Relaxed structures from a DFT study of these cases:
- bis(tert-butylimido)bis(dimethylamido)molybdenum adsorbed on a full inhibitor layer of butanethiol (bound by BuSH → C4H9S* + ½ H2; 5.6 per nm²) on bare TiN(100)
- the reaction Mo(NtBu)2(NMe2)2 → Mo(NtBu)2(NMe2)* + NMe2* (Mo(NtBu)2(NMe2)2 = bis(tert-butylimido)bis(dimethylamido)molybdenum) at a full inhibitor layer of butanethiol (bound by BuSH → C4H9S* + ½ H2; 5.6 per nm²) on bare TiN(100)
- the reaction [C4H9S]* + Mo(NtBu)2(NMe2)2 → NMe2* + [C4H9S]Mo(NtBu)2(NMe2) (Mo(NtBu)2(NMe2)2 = bis(tert-butylimido)bis(dimethylamido)molybdenum) at a full inhibitor layer of butanethiol (bound by BuSH → C4H9S* + ½ H2; 5.6 per nm²) on bare TiN(100)
- bis(tert-butylimido)bis(dimethylamido)molybdenum adsorbed on a full inhibitor layer of butanethiol (bound by BuSH → C4H9S* + ½ H2; 5.6 per nm²), less one molecule per cell, on bare TiN(100)
- the reaction Mo(NtBu)2(NMe2)2 → Mo(NtBu)2(NMe2)* + NMe2* (Mo(NtBu)2(NMe2)2 = bis(tert-butylimido)bis(dimethylamido)molybdenum) at a full inhibitor layer of butanethiol (bound by BuSH → C4H9S* + ½ H2; 5.6 per nm²), less one molecule per cell, on bare TiN(100)
- the reaction [C4H9S]* + Mo(NtBu)2(NMe2)2 → NMe2* + [C4H9S]Mo(NtBu)2(NMe2) (Mo(NtBu)2(NMe2)2 = bis(tert-butylimido)bis(dimethylamido)molybdenum) at a full inhibitor layer of butanethiol (bound by BuSH → C4H9S* + ½ H2; 5.6 per nm²), less one molecule per cell, on bare TiN(100)

They can include metastable forms and reference structures, such as a clean host or a free molecule. Learned potentials proposed many of the starting structures, and made any amorphous part.

A slab (C48H111MoN84S9Ti80), relaxed in r2SCAN+rVV10 with the first 80 atoms held:
333
Lattice="13.3585 0 0 0 13.3585 0 0 0 32.5" pbc="T T F"
N 0 0 6
N 6.679 0 6
Ti 4.676 0.668 6
Ti 11.355 0.668 6
N 2.672 1.336 6
N 9.351 1.336 6
Ti 0.668 2.004 6
Ti 7.347 2.004 6
N 5.343 2.672 6
N 12.023 2.672 6
Ti 3.34 3.34 6
Ti 10.019 3.34 6
N 1.336 4.008 6
N 8.015 4.008 6
Ti 6.011 4.676 6
Ti 12.691 4.676 6
N 4.008 5.343 6
N 10.687 5.343 6
Ti 2.004 6.011 6
Ti 8.683 6.011 6
N 0 6.679 6
N 6.679 6.679 6
Ti 4.676 7.347 6
Ti 11.355 7.347 6
N 2.672 8.015 6
N 9.351 8.015 6
Ti 0.668 8.683 6
Ti 7.347 8.683 6
N 5.343 9.351 6
N 12.023 9.351 6
Ti 3.34 10.019 6
Ti 10.019 10.019 6
N 1.336 10.687 6
N 8.015 10.687 6
Ti 6.011 11.355 6
Ti 12.691 11.355 6
N 4.008 12.023 6
N 10.687 12.023 6
Ti 2.004 12.691 6
Ti 8.683 12.691 6
Ti 0 0 8.112
Ti 6.679 0 8.112
N 4.676 0.668 8.112
N 11.355 0.668 8.112
Ti 2.672 1.336 8.112
Ti 9.351 1.336 8.112
N 0.668 2.004 8.112
N 7.347 2.004 8.112
Ti 5.343 2.672 8.112
Ti 12.023 2.672 8.112
N 3.34 3.34 8.112
N 10.019 3.34 8.112
Ti 1.336 4.008 8.112
Ti 8.015 4.008 8.112
N 6.011 4.676 8.112
N 12.691 4.676 8.112
Ti 4.008 5.343 8.112
Ti 10.687 5.343 8.112
N 2.004 6.011 8.112
N 8.683 6.011 8.112
Ti 0 6.679 8.112
Ti 6.679 6.679 8.112
N 4.676 7.347 8.112
N 11.355 7.347 8.112
Ti 2.672 8.015 8.112
Ti 9.351 8.015 8.112
N 0.668 8.683 8.112
N 7.347 8.683 8.112
Ti 5.343 9.351 8.112
Ti 12.023 9.351 8.112
N 3.34 10.019 8.112
N 10.019 10.019 8.112
Ti 1.336 10.687 8.112
Ti 8.015 10.687 8.112
N 6.011 11.355 8.112
N 12.691 11.355 8.112
Ti 4.008 12.023 8.112
Ti 10.687 12.023 8.112
N 2.004 12.691 8.112
N 8.683 12.691 8.112
Ti 4.695 0.655 10.212
Ti 11.374 0.672 10.218
N 2.678 1.336 10.233
Ti 0.652 1.997 10.208
Ti 7.363 2.022 10.241
Ti 10.023 3.321 10.246
Ti 5.997 4.662 10.243
Ti 12.7 4.685 10.222
N 10.681 5.346 10.24
Ti 1.981 6.005 10.239
Ti 8.664 6.023 10.21
Ti 4.681 7.335 10.239
Ti 11.338 7.372 10.219
Ti 0.677 8.689 10.224
Ti 7.329 8.678 10.236
Ti 3.331 10 10.231
Ti 10.025 10.034 10.22
Ti 12.677 11.345 10.23
Ti 6.027 11.357 10.222
Ti 2.018 12.666 10.202
Ti 8.675 12.7 10.244
N 6.686 0.012 10.268
N 9.361 1.332 10.278
N 5.342 2.666 10.273
N 12.026 2.68 10.26
Ti 3.338 3.361 10.254
N 1.329 4.001 10.274
N 8.016 4.015 10.276
N 3.993 5.346 10.281
N 6.672 6.668 10.274
N 13.344 6.692 10.266
N 2.673 7.998 10.273
N 9.337 8.031 10.261
N 5.336 9.352 10.269
N 12.025 9.351 10.264
N 1.331 10.685 10.264
N 8.02 10.684 10.268
N 4.019 12.004 10.256
N 10.683 12.037 10.268
N 0.012 13.342 10.261
N 4.622 0.619 12.245
N 11.445 0.695 12.249
Ti 2.691 1.334 12.213
N 0.713 1.936 12.24
Ti 10.678 5.348 12.222
N 8.724 6.055 12.242
N 10.077 10.06 12.25
N 2.078 12.698 12.222
N 7.42 2.038 12.298
N 5.94 4.641 12.309
N 12.65 4.744 12.288
N 1.907 5.981 12.295
N 11.277 7.341 12.278
N 4.725 7.371 12.276
N 0.717 8.709 12.265
N 7.276 8.652 12.293
N 3.273 9.979 12.291
N 12.631 11.33 12.298
N 6.073 11.385 12.255
N 8.621 12.668 12.297
Ti 6.667 0.04 12.369
Ti 9.39 1.335 12.389
Ti 5.345 2.666 12.385
Ti 12.063 2.666 12.374
N 3.324 3.327 12.443
N 10.037 3.346 12.422
Ti 1.276 4 12.366
Ti 8.024 4.022 12.393
Ti 3.971 5.334 12.4
Ti 6.692 6.643 12.378
Ti 13.323 6.724 12.368
Ti 2.684 7.98 12.372
Ti 9.328 8.058 12.366
Ti 12.032 9.339 12.376
Ti 5.336 9.367 12.378
Ti 1.331 10.707 12.371
Ti 8.026 10.681 12.371
Ti 4.031 11.979 12.356
Ti 10.684 12.057 12.378
Ti 0.035 13.318 12.367
S 10.278 0.12 14.504
S 6.052 1.471 14.528
S 13.32 2.998 14.53
S 7.679 5.394 14.549
S 3.579 6.691 14.534
S 8.931 9.482 14.496
S 4.919 10.787 14.511
S 0.975 12.177 14.493
S 12.909 8.172 14.551
H 3.899 0.405 14.727
H 12.034 4.983 14.93
H 1.366 5.919 15.115
H 6.755 8.662 15.14
H 2.735 9.959 15.138
H 8.074 12.668 15.056
H 10.701 7.444 15.241
H 12.147 11.468 15.226
H 10.403 3.192 15.268
H 5.537 4.542 15.25
C 4.579 0.91 15.428
H 3.515 2.785 15.434
C 12.316 4.12 15.547
C 8.988 12.875 15.624
C 2.312 6.019 15.659
C 7.704 8.828 15.663
C 3.686 10.105 15.663
C 13.111 11.628 15.721
C 6.487 4.729 15.761
C 11.656 7.609 15.753
H 2.631 5.017 15.959
H 8.067 7.85 15.988
H 4.044 9.117 15.959
H 9.332 11.92 16.03
H 4.903 0.14 16.133
C 11.082 3.412 16.097
H 6.871 3.763 16.101
H 11.995 6.649 16.143
H 0.09 10.66 16.098
H 1.979 0.984 16.226
C 3.851 2.029 16.157
H 8.352 1.455 16.287
H 12.674 0.253 16.417
H 12.957 4.489 16.352
H 11.386 2.44 16.502
H 5.94 6.65 16.534
H 1.786 7.902 16.529
H 11.082 9.533 16.528
H 7.087 10.709 16.489
H 3.023 11.939 16.559
C 8.709 0.519 16.731
H 4.542 2.535 16.84
H 10.068 5.19 16.796
C 7.515 9.767 16.844
C 12.988 12.65 16.842
C 2.652 1.485 16.928
C 6.295 5.69 16.923
C 2.152 6.929 16.869
C 11.493 8.591 16.905
C 3.503 11.008 16.875
H 1.488 3.3 16.983
C 10.344 4.2 17.178
H 6.794 13.009 17.164
H 9.639 0.754 17.262
H 3.137 7.1 17.315
H 12.482 8.819 17.32
H 8.493 10.005 17.277
H 4.487 11.278 17.276
H 0.616 12.814 17.289
H 9.397 3.686 17.384
H 7.267 5.88 17.398
H 4.34 4.994 17.495
H 0.213 6.254 17.491
H 5.642 8.933 17.478
H 11.028 12.034 17.48
H 3.002 0.718 17.629
H 9.61 7.81 17.601
H 1.689 10.09 17.578
C 1.889 2.562 17.681
C 7.677 13.35 17.718
C 1.21 6.367 17.928
C 6.621 9.159 17.915
C 12.012 12.216 17.928
C 5.31 5.181 17.971
C 10.602 8.033 18.01
C 2.679 10.344 17.973
H 1.043 2.142 18.234
H 1.537 5.361 18.214
H 7.04 8.197 18.227
H 3.147 9.392 18.248
H 8.08 12.46 18.217
H 6.803 1.894 18.27
H 12.058 4.897 18.339
H 11.012 7.075 18.349
H 12.337 11.257 18.347
H 2.534 3.082 18.395
H 5.65 4.214 18.361
C 11.136 4.327 18.474
H 11.577 0.859 18.638
C 7.274 1.03 18.751
H 4.773 7.132 18.756
H 11.418 3.341 18.853
H 0.766 8.247 18.921
H 10.074 9.947 18.901
H 6.042 11.028 18.861
H 2.055 12.168 18.97
C 11.889 13.249 19.04
C 5.137 6.169 19.119
C 6.45 10.051 19.134
C 1.118 7.243 19.171
C 10.472 8.974 19.201
C 2.536 11.217 19.211
H 8.142 1.393 19.306
H 10.554 4.826 19.251
H 12.848 0.039 19.544
H 6.569 0.631 19.483
H 4.344 1.602 19.628
H 8.037 3.9 19.56
H 6.089 6.355 19.624
H 7.408 10.227 19.629
H 3.515 11.444 19.641
H 2.095 7.348 19.65
H 11.445 9.15 19.668
H 11.157 12.949 19.793
H 4.429 5.807 19.866
H 0.428 6.82 19.904
H 5.774 9.602 19.866
H 9.807 8.561 19.963
H 1.938 10.725 19.982
H 2.784 0.975 20.189
H 9.827 2.425 20.393
C 3.824 1.148 20.475
H 3.759 3.868 20.512
C 7.768 4.135 20.603
H 4.29 0.187 20.695
H 6.695 4.311 20.651
H 8.458 12.43 20.701
H 8.285 5.069 20.869
H 2.195 3.279 21.1
H 6.013 12.124 21.251
C 9.55 2.738 21.411
C 3.248 3.413 21.362
N 8.14 3.058 21.492
H 8.846 10.947 21.598
C 3.896 2.065 21.698
H 10.169 3.611 21.661
C 8.714 12.028 21.684
H 9.66 12.47 22.002
H 9.802 1.931 22.098
N 5.27 2.3 22.062
H 3.315 4.094 22.212
H 6.346 10.663 22.196
C 6.277 11.753 22.243
H 2.12 1.257 22.65
Mo 6.904 2.08 22.672
C 7.607 12.36 22.695
N 7.497 0.431 22.788
C 3.175 1.416 22.885
H 5.484 12.027 22.94
H 3.632 0.454 23.12
H 3.247 2.056 23.766
H 8.094 10.732 24.044
H 5.479 4.259 24.095
C 7.986 11.818 24.079
H 8.932 12.251 24.41
N 6.925 2.797 24.504
H 7.215 12.071 24.808
C 6.12 3.929 24.912
H 6.75 4.777 25.218
H 8.306 1.42 25.266
C 7.743 2.294 25.587
H 5.483 3.668 25.77
H 8.455 3.056 25.936
H 7.12 2.011 26.449

A slab (C48H111MoN84S9Ti80), relaxed in r2SCAN+rVV10 with the first 80 atoms held:
333
Lattice="13.3585 0 0 0 13.3585 0 0 0 32.5" pbc="T T F"
N 0 0 6
N 6.679 0 6
Ti 4.676 0.668 6
Ti 11.355 0.668 6
N 2.672 1.336 6
N 9.351 1.336 6
Ti 0.668 2.004 6
Ti 7.347 2.004 6
N 5.343 2.672 6
N 12.023 2.672 6
Ti 3.34 3.34 6
Ti 10.019 3.34 6
N 1.336 4.008 6
N 8.015 4.008 6
Ti 6.011 4.676 6
Ti 12.691 4.676 6
N 4.008 5.343 6
N 10.687 5.343 6
Ti 2.004 6.011 6
Ti 8.683 6.011 6
N 0 6.679 6
N 6.679 6.679 6
Ti 4.676 7.347 6
Ti 11.355 7.347 6
N 2.672 8.015 6
N 9.351 8.015 6
Ti 0.668 8.683 6
Ti 7.347 8.683 6
N 5.343 9.351 6
N 12.023 9.351 6
Ti 3.34 10.019 6
Ti 10.019 10.019 6
N 1.336 10.687 6
N 8.015 10.687 6
Ti 6.011 11.355 6
Ti 12.691 11.355 6
N 4.008 12.023 6
N 10.687 12.023 6
Ti 2.004 12.691 6
Ti 8.683 12.691 6
Ti 0 0 8.112
Ti 6.679 0 8.112
N 4.676 0.668 8.112
N 11.355 0.668 8.112
Ti 2.672 1.336 8.112
Ti 9.351 1.336 8.112
N 0.668 2.004 8.112
N 7.347 2.004 8.112
Ti 5.343 2.672 8.112
Ti 12.023 2.672 8.112
N 3.34 3.34 8.112
N 10.019 3.34 8.112
Ti 1.336 4.008 8.112
Ti 8.015 4.008 8.112
N 6.011 4.676 8.112
N 12.691 4.676 8.112
Ti 4.008 5.343 8.112
Ti 10.687 5.343 8.112
N 2.004 6.011 8.112
N 8.683 6.011 8.112
Ti 0 6.679 8.112
Ti 6.679 6.679 8.112
N 4.676 7.347 8.112
N 11.355 7.347 8.112
Ti 2.672 8.015 8.112
Ti 9.351 8.015 8.112
N 0.668 8.683 8.112
N 7.347 8.683 8.112
Ti 5.343 9.351 8.112
Ti 12.023 9.351 8.112
N 3.34 10.019 8.112
N 10.019 10.019 8.112
Ti 1.336 10.687 8.112
Ti 8.015 10.687 8.112
N 6.011 11.355 8.112
N 12.691 11.355 8.112
Ti 4.008 12.023 8.112
Ti 10.687 12.023 8.112
N 2.004 12.691 8.112
N 8.683 12.691 8.112
Ti 4.695 0.657 10.213
Ti 11.374 0.671 10.22
N 2.677 1.336 10.234
Ti 0.653 1.998 10.21
Ti 7.363 2.023 10.244
Ti 10.023 3.322 10.248
Ti 5.997 4.661 10.245
Ti 12.699 4.685 10.224
N 10.681 5.347 10.241
Ti 1.982 6.005 10.241
Ti 8.664 6.024 10.213
Ti 4.681 7.335 10.242
Ti 11.338 7.372 10.222
Ti 0.677 8.689 10.227
Ti 7.329 8.678 10.237
Ti 3.332 10.001 10.232
Ti 10.024 10.033 10.223
Ti 12.677 11.345 10.232
Ti 6.027 11.357 10.225
Ti 2.017 12.666 10.204
Ti 8.675 12.701 10.245
N 6.685 0.012 10.268
N 9.361 1.332 10.279
N 5.342 2.667 10.273
N 12.025 2.68 10.262
Ti 3.339 3.361 10.257
N 1.329 4.002 10.274
N 8.016 4.014 10.278
N 3.994 5.345 10.282
N 6.671 6.669 10.273
N 13.344 6.691 10.266
N 2.672 7.999 10.273
N 9.337 8.031 10.262
N 5.335 9.352 10.27
N 12.024 9.351 10.265
N 1.331 10.685 10.264
N 8.019 10.684 10.269
N 4.018 12.005 10.257
N 10.683 12.036 10.269
N 0.011 13.342 10.262
N 4.622 0.62 12.247
N 11.445 0.695 12.249
Ti 2.692 1.334 12.214
N 0.712 1.937 12.243
Ti 10.678 5.347 12.223
N 8.724 6.055 12.244
N 2.078 12.699 12.225
N 7.42 2.038 12.299
N 5.942 4.641 12.31
N 12.651 4.743 12.289
N 1.908 5.982 12.296
N 11.277 7.341 12.28
N 4.724 7.371 12.279
N 0.717 8.709 12.268
N 7.276 8.653 12.294
N 3.273 9.979 12.291
N 10.077 10.059 12.254
N 12.631 11.33 12.298
N 6.072 11.385 12.259
N 8.62 12.668 12.297
Ti 6.668 0.04 12.368
Ti 9.39 1.335 12.389
Ti 5.347 2.666 12.385
Ti 12.063 2.667 12.376
N 3.324 3.328 12.445
N 10.037 3.346 12.423
Ti 1.276 4 12.364
Ti 8.023 4.024 12.395
Ti 3.972 5.334 12.401
Ti 6.692 6.645 12.376
Ti 13.324 6.724 12.367
Ti 2.685 7.981 12.37
Ti 9.328 8.059 12.368
Ti 12.032 9.339 12.377
Ti 5.336 9.367 12.378
Ti 1.331 10.707 12.37
Ti 8.025 10.681 12.371
Ti 4.031 11.98 12.356
Ti 10.684 12.055 12.378
Ti 0.035 13.318 12.368
S 10.282 0.116 14.501
S 6.06 1.47 14.53
S 13.312 2.995 14.537
S 7.679 5.4 14.55
S 3.584 6.685 14.54
S 8.925 9.488 14.504
S 4.919 10.787 14.516
S 0.976 12.176 14.494
S 12.909 8.174 14.557
H 3.908 0.403 14.733
H 12.026 4.982 14.933
H 1.368 5.919 15.121
H 2.736 9.956 15.146
H 8.074 12.682 15.079
H 10.693 7.463 15.247
H 6.746 8.674 15.155
H 12.145 11.475 15.232
H 10.395 3.192 15.272
H 5.54 4.546 15.26
C 4.589 0.908 15.432
H 3.526 2.783 15.439
C 12.308 4.12 15.551
C 8.997 12.882 15.634
C 2.316 6.011 15.663
C 7.697 8.837 15.674
C 3.687 10.104 15.67
C 13.111 11.63 15.723
C 6.494 4.729 15.764
C 11.651 7.615 15.757
H 2.63 5.006 15.958
H 8.058 7.859 15.999
H 4.048 9.116 15.967
H 9.339 11.926 16.041
H 4.915 0.138 16.137
C 11.074 3.412 16.103
H 6.879 3.761 16.094
H 11.98 6.649 16.142
H 0.087 10.66 16.099
H 1.99 0.98 16.233
C 3.861 2.026 16.162
H 8.391 1.472 16.293
H 12.679 0.255 16.42
H 12.948 4.49 16.357
H 11.377 2.44 16.508
H 1.822 7.9 16.541
H 11.098 9.542 16.541
H 7.086 10.721 16.506
H 5.939 6.639 16.562
H 3.029 11.94 16.564
C 8.75 0.537 16.738
H 4.554 2.531 16.845
H 10.061 5.192 16.799
C 12.995 12.653 16.844
C 2.663 1.483 16.934
C 6.308 5.679 16.937
C 2.16 6.915 16.878
C 11.498 8.593 16.914
C 7.512 9.776 16.858
C 3.501 11.006 16.882
H 1.485 3.288 16.989
H 9.697 0.77 17.241
C 10.333 4.201 17.181
H 3.144 7.06 17.339
H 12.489 8.808 17.332
H 8.492 10.011 17.289
H 4.485 11.27 17.291
H 0.626 12.817 17.285
H 6.825 13.091 17.252
H 9.384 3.689 17.383
H 7.283 5.872 17.404
H 4.368 4.953 17.519
H 0.195 6.297 17.47
H 5.637 8.951 17.502
H 11.039 12.04 17.495
H 3.015 0.715 17.634
H 9.606 7.829 17.602
H 1.678 10.093 17.566
C 1.897 2.557 17.688
C 7.745 0.037 17.765
C 1.19 6.368 17.919
C 6.621 9.171 17.934
C 12.026 12.222 17.937
C 5.34 5.144 17.989
C 10.599 8.04 18.016
C 2.665 10.345 17.972
H 1.058 2.133 18.249
H 1.48 5.347 18.191
H 7.036 8.206 18.242
H 8.139 12.491 18.243
H 3.128 9.392 18.254
H 6.965 1.967 18.359
H 2.542 3.086 18.396
H 5.697 4.175 18.359
H 12.042 4.895 18.351
H 10.998 7.077 18.353
H 12.353 11.263 18.357
C 11.119 4.325 18.482
H 11.603 0.868 18.646
C 7.433 1.089 18.816
H 4.775 7.069 18.82
H 11.399 3.337 18.859
H 0.799 8.246 18.939
H 10.091 9.959 18.909
H 6.059 11.045 18.884
H 2.03 12.17 18.961
C 11.91 13.257 19.049
C 5.168 6.107 19.158
C 1.114 7.227 19.175
C 10.476 8.98 19.209
C 6.463 10.065 19.154
C 2.505 11.218 19.209
H 8.346 1.425 19.317
H 10.533 4.822 19.258
H 12.871 0.042 19.552
H 6.759 0.719 19.59
H 4.476 1.823 19.596
H 7.427 10.235 19.641
H 8.044 3.93 19.709
H 6.124 6.302 19.65
H 2.09 7.291 19.665
H 11.45 9.142 19.679
H 3.477 11.442 19.656
H 11.177 12.961 19.803
H 4.48 5.712 19.909
H 0.404 6.815 19.896
H 5.791 9.62 19.892
H 2.976 0.971 20.006
H 9.801 8.575 19.967
H 1.893 10.727 19.97
C 3.996 1.18 20.336
H 4.546 0.238 20.385
H 9.898 2.532 20.557
H 8.493 12.45 20.67
C 7.735 4.12 20.75
H 6.653 4.23 20.774
H 3.695 3.841 20.884
H 8.189 5.076 21.055
H 2.183 3.013 21.294
H 6.091 12.035 21.422
H 9.028 10.976 21.505
C 9.577 2.809 21.572
N 8.149 3.043 21.62
C 3.215 3.186 21.612
C 8.842 12.047 21.623
C 3.977 1.858 21.709
H 10.138 3.712 21.855
H 9.784 12.537 21.879
N 5.322 2.134 22.137
H 9.857 2.004 22.25
H 6.6 10.553 22.25
H 2.265 0.739 22.442
C 6.474 11.633 22.362
H 3.203 3.691 22.58
C 3.3 0.938 22.732
C 7.802 12.301 22.723
Mo 6.954 1.982 22.771
H 3.836 13.349 22.793
N 7.626 0.362 22.856
H 5.737 11.821 23.146
H 3.306 1.403 23.719
H 8.476 10.675 23.995
C 8.316 11.754 24.06
H 5.459 4.097 24.209
H 9.262 12.23 24.325
N 6.928 2.658 24.618
H 7.594 11.953 24.854
C 6.06 3.736 25.043
H 8.361 1.325 25.361
H 6.641 4.581 25.439
C 7.734 2.146 25.706
H 5.38 3.402 25.841
H 8.384 2.93 26.121
H 7.099 1.779 26.526
